Relaxed point defects in Li3TcN3 (P21/c)

Each is one defect in a periodic cell, named by the atoms that it adds and removes. Nearby atoms may have rearranged, and its site needn't be the most stable one. Unless it was free, the lattice is the bulk crystal's, which may come from another functional.

One interstitial H atom (HLi48N48Tc16, charge +1), loosely relaxed in r2SCAN:
113
Lattice="0 -11.4386 0 11.6687 0 -0.0564 5.7381 -5.7193 9.548" pbc="T T T"
N 7.39 -6.343 0.545
N 7.401 -0.632 0.467
N 1.547 -6.346 0.585
N 1.543 -0.623 0.568
Tc 0.952 -7.993 0.72
Tc 6.81 -7.991 0.697
Tc 0.939 -2.263 0.724
Tc 6.777 -2.257 0.719
Li 3.768 -6.529 0.777
Li 9.562 -6.516 0.751
Li 3.727 -0.813 0.811
Li 9.592 -0.784 0.759
N 4.857 -8.209 0.931
N 10.664 -8.209 0.888
N 4.822 -2.483 0.945
N 10.652 -2.485 0.902
Li 3.619 -9.703 1.681
Li 9.445 -9.697 1.701
Li 9.398 -3.911 1.741
Li 6.735 -10.704 1.843
Li 12.545 -10.682 1.827
Li 12.492 -4.949 1.797
Li 3.579 -3.962 1.767
Li 6.7 -4.95 1.859
N 1.797 -8.827 2.016
N 7.639 -8.823 2
N 1.757 -3.107 2.027
N 7.588 -3.058 2.051
N 9.862 -11.607 2.703
N 4.002 -5.954 2.726
N 9.794 -5.888 2.712
N 4.003 -11.673 2.752
Li 10.652 -7.757 2.781
Li 10.776 -2.05 2.837
Li 4.917 -7.827 2.881
Li 2.197 -6.81 2.859
Li 4.925 -2.11 2.901
Li 2.194 -12.56 2.986
Li 8.066 -12.541 2.994
Li 7.99 -6.815 2.965
N 12.587 -5.396 3.749
N 6.807 -11.094 3.794
N 12.651 -11.072 3.78
Li 13.888 -9.493 3.833
N 6.775 -5.357 3.806
Li 7.882 -9.405 3.934
Li 13.712 -3.688 3.902
Tc 4.857 -10.842 4.038
Tc 10.712 -10.806 4.015
Tc 4.824 -5.129 4.037
Tc 10.636 -5.074 4.014
Li 7.844 -3.669 3.963
N 4.269 -9.196 4.225
N 10.211 -9.126 4.189
N 4.226 -3.489 4.223
N 10.101 -3.422 4.162
H 12.202 -8.49 4.704
N 7.354 -13.686 5.342
N 13.149 -13.693 5.26
N 12.976 -8.073 5.265
N 7.353 -7.961 5.295
Tc 12.478 -6.273 5.44
Tc 6.762 -12.04 5.49
Tc 12.587 -12.045 5.457
Tc 6.737 -6.327 5.484
Li 3.699 -13.463 5.567
Li 9.543 -13.447 5.555
Li 3.737 -7.791 5.585
Li 9.507 -7.758 5.57
N 4.813 -11.796 5.724
N 10.638 -11.767 5.697
N 4.778 -6.096 5.715
N 10.598 -6.026 5.739
Li 15.232 -10.373 6.518
Li 15.248 -4.574 6.465
Li 6.635 -15.06 6.637
Li 12.43 -14.995 6.604
Li 9.391 -10.338 6.575
Li 6.656 -9.338 6.628
Li 9.333 -4.575 6.591
Li 12.546 -9.428 6.735
N 13.408 -5.489 6.652
N 13.426 -11.256 6.786
N 7.579 -11.2 6.793
N 7.551 -5.497 6.798
N 15.646 -14.056 7.44
N 9.825 -14.052 7.481
N 15.588 -8.353 7.461
N 9.798 -8.337 7.506
Li 10.729 -12.183 7.647
Li 7.994 -13.208 7.736
Li 13.837 -13.197 7.731
Li 4.903 -12.198 7.673
Li 4.864 -6.482 7.658
Li 10.622 -6.463 7.697
Li 7.966 -7.487 7.767
Li 13.822 -7.504 7.904
N 6.74 -14.657 8.581
N 12.587 -14.67 8.554
N 12.578 -8.973 8.613
N 6.716 -8.936 8.58
Li 7.8 -16.355 8.745
Li 13.678 -16.326 8.69
Li 13.683 -10.655 8.727
Li 7.811 -10.627 8.741
Tc 10.631 -14.886 8.798
Tc 16.453 -14.889 8.752
Tc 10.616 -9.173 8.816
Tc 16.437 -9.169 8.768
N 15.84 -16.531 8.901
N 15.868 -10.818 8.942
N 9.998 -16.513 8.998
N 10.015 -10.812 8.972

One interstitial H atom (HLi48N48Tc16, charge -1), loosely relaxed in r2SCAN:
113
Lattice="0 -11.4386 0 11.6687 0 -0.0564 5.7381 -5.7193 9.548" pbc="T T T"
N 7.414 -6.411 0.388
N 1.559 -0.666 0.388
N 1.529 -6.368 0.522
N 7.404 -0.646 0.506
Tc 0.936 -8.009 0.715
Tc 6.772 -8.02 0.719
Tc 0.967 -2.298 0.67
Tc 6.783 -2.276 0.687
Li 3.69 -6.562 0.827
Li 9.58 -6.503 0.756
Li 3.652 -0.842 0.829
Li 9.6 -0.832 0.811
N 4.804 -8.225 0.948
N 10.646 -8.223 0.907
N 4.829 -2.474 0.923
N 10.689 -2.526 0.923
Li 12.621 -10.774 1.746
Li 3.645 -4.014 1.721
Li 3.588 -9.699 1.793
Li 9.429 -9.694 1.798
Li 6.782 -5.037 1.791
Li 12.588 -4.98 1.803
Li 9.443 -3.896 1.794
Li 6.749 -10.713 1.854
N 1.855 -3.144 1.916
N 1.782 -8.84 2.005
N 7.597 -3.128 1.989
N 7.598 -8.812 2.055
N 3.955 -11.67 2.747
N 9.809 -11.695 2.747
N 9.825 -5.947 2.691
N 3.961 -5.997 2.766
Li 4.917 -7.845 2.895
Li 10.751 -7.82 2.854
Li 4.861 -2.089 2.861
Li 10.888 -2.079 2.911
Li 8.043 -12.603 3.007
Li 8.059 -6.896 3.026
Li 2.162 -6.9 3.099
Li 2.133 -12.584 3.309
N 12.545 -11.101 3.654
N 12.599 -5.302 3.748
N 6.778 -11.113 3.793
N 6.787 -5.424 3.754
Li 13.753 -3.647 3.841
Li 7.841 -3.712 3.935
Tc 4.824 -10.86 4.037
Tc 10.688 -10.867 4.042
Li 13.656 -9.475 3.962
Li 7.897 -9.44 3.961
Tc 4.845 -5.153 4.029
Tc 10.65 -5.109 3.998
N 4.255 -9.21 4.245
N 10.104 -9.193 4.174
N 4.306 -3.497 4.183
N 10.038 -3.473 4.179
N 13.248 -13.563 4.951
N 13.2 -7.866 5.199
N 7.327 -13.711 5.31
N 7.345 -7.984 5.311
Tc 12.573 -6.24 5.441
Tc 6.729 -12.067 5.479
Li 9.53 -7.768 5.543
Tc 6.758 -6.336 5.471
Li 3.589 -13.476 5.552
Li 9.508 -13.469 5.561
Tc 12.493 -11.974 5.55
Li 3.678 -7.734 5.575
N 4.776 -11.83 5.707
N 10.51 -11.741 5.729
N 4.809 -6.069 5.739
N 10.609 -6.07 5.68
Li 15.284 -10.244 6.431
Li 12.563 -14.733 6.504
N 13.429 -10.854 6.486
Li 9.338 -10.301 6.515
Li 12.353 -9.178 6.518
Li 9.397 -4.551 6.451
Li 15.221 -4.598 6.474
Li 6.623 -15.076 6.623
Li 6.653 -9.354 6.619
N 7.611 -5.47 6.733
N 13.407 -5.405 6.729
N 7.545 -11.231 6.787
H 12.294 -12.899 7.052
N 9.784 -14.119 7.508
N 15.57 -14.08 7.469
N 9.778 -8.354 7.48
N 15.615 -8.311 7.476
Li 4.823 -12.218 7.633
Li 10.642 -6.46 7.629
Li 10.664 -12.221 7.66
Li 13.807 -7.479 7.743
Li 4.879 -6.471 7.683
Li 7.964 -13.232 7.756
Li 7.966 -7.464 7.797
Li 13.805 -13.222 8.005
N 6.708 -8.976 8.541
N 12.547 -8.943 8.541
N 12.549 -14.77 8.64
N 6.702 -14.684 8.571
Li 13.644 -10.602 8.553
Li 13.678 -16.379 8.679
Li 7.862 -16.332 8.678
Li 7.813 -10.643 8.727
Tc 10.606 -14.939 8.835
Tc 16.421 -14.903 8.774
Tc 10.605 -9.17 8.804
Tc 16.433 -9.182 8.76
N 15.83 -10.83 8.872
N 10.008 -16.573 9.026
N 15.85 -16.551 8.953
N 10.006 -10.805 9.035

One interstitial H atom (HLi48N48Tc16, atomic moments summing to 0.9 μB), loosely relaxed in r2SCAN:
113
Lattice="0 -11.4386 0 11.6687 0 -0.0564 5.7381 -5.7193 9.548" pbc="T T T"
N 7.386 -6.345 0.524
N 7.395 -0.633 0.497
N 1.545 -6.342 0.567
N 1.543 -0.62 0.557
Tc 0.961 -7.99 0.714
Tc 6.805 -7.99 0.698
Tc 0.94 -2.261 0.716
Tc 6.777 -2.262 0.722
Li 3.74 -6.534 0.783
Li 9.584 -6.496 0.765
Li 3.725 -0.823 0.8
Li 9.58 -0.797 0.772
N 4.852 -8.206 0.926
N 10.675 -8.207 0.894
N 4.82 -2.49 0.943
N 10.656 -2.491 0.903
Li 3.628 -9.73 1.67
Li 9.458 -9.675 1.723
Li 12.559 -10.683 1.826
Li 12.453 -4.965 1.8
Li 3.569 -3.977 1.76
Li 9.411 -3.916 1.806
Li 6.755 -10.705 1.857
Li 6.723 -4.959 1.863
N 1.82 -8.838 1.989
N 7.637 -8.823 2.001
N 1.758 -3.103 2.018
N 7.581 -3.072 2.053
N 4.007 -11.674 2.739
N 9.861 -11.618 2.71
N 3.989 -5.962 2.725
N 9.787 -5.88 2.678
Li 10.679 -7.72 2.796
Li 10.782 -2.068 2.848
Li 4.892 -7.827 2.872
Li 4.914 -2.119 2.894
Li 2.199 -12.565 2.994
Li 8.072 -12.575 3.016
Li 2.165 -6.815 2.962
Li 8.021 -6.805 2.979
N 12.571 -5.397 3.725
N 6.813 -11.103 3.799
N 12.654 -11.072 3.78
Li 13.879 -9.454 3.839
N 6.764 -5.361 3.806
Li 7.888 -9.402 3.937
Li 13.679 -3.703 3.894
Tc 4.86 -10.851 4.035
Tc 10.71 -10.806 4.015
Tc 4.812 -5.137 4.035
Tc 10.634 -5.06 4.004
Li 7.87 -3.684 3.971
N 10.042 -3.407 4.146
N 4.299 -9.203 4.227
N 10.192 -9.132 4.18
N 4.216 -3.494 4.223
H 12.275 -8.508 4.821
N 13.124 -8.072 5.228
N 13.145 -13.693 5.268
N 7.354 -7.963 5.298
N 7.343 -13.691 5.353
Li 9.559 -13.458 5.545
Tc 6.756 -12.043 5.494
Tc 12.588 -12.041 5.461
Tc 6.728 -6.332 5.482
Tc 12.507 -6.228 5.453
Li 3.691 -13.478 5.573
Li 3.613 -7.785 5.57
Li 9.537 -7.729 5.556
N 4.807 -11.807 5.721
N 10.639 -11.762 5.699
N 4.767 -6.111 5.708
N 10.586 -6.001 5.708
Li 15.239 -10.358 6.504
Li 9.331 -4.568 6.512
Li 15.209 -4.597 6.452
Li 6.618 -15.068 6.635
Li 12.479 -15.039 6.624
Li 9.391 -10.324 6.571
Li 6.649 -9.334 6.624
Li 12.61 -9.379 6.717
N 7.576 -11.198 6.793
N 13.431 -11.246 6.783
N 7.537 -5.493 6.793
N 13.421 -5.533 6.767
N 15.627 -14.073 7.446
N 9.818 -14.052 7.48
N 9.808 -8.322 7.5
N 15.574 -8.34 7.473
Li 10.717 -12.181 7.648
Li 7.987 -13.219 7.709
Li 13.828 -13.197 7.744
Li 4.878 -12.211 7.665
Li 4.833 -6.482 7.653
Li 10.671 -6.436 7.655
Li 7.972 -7.477 7.751
Li 13.78 -7.445 7.842
N 6.735 -14.654 8.571
N 12.583 -14.671 8.561
N 12.578 -8.968 8.611
N 6.714 -8.927 8.569
Li 7.81 -16.347 8.731
Li 13.672 -16.341 8.7
Li 7.803 -10.625 8.737
Li 13.69 -10.643 8.723
Tc 10.627 -14.887 8.794
Tc 16.451 -14.892 8.761
Tc 10.616 -9.168 8.808
Tc 16.433 -9.167 8.762
N 15.858 -16.535 8.938
N 15.87 -10.821 8.91
N 10.002 -16.515 9.009
N 10.007 -10.807 8.965
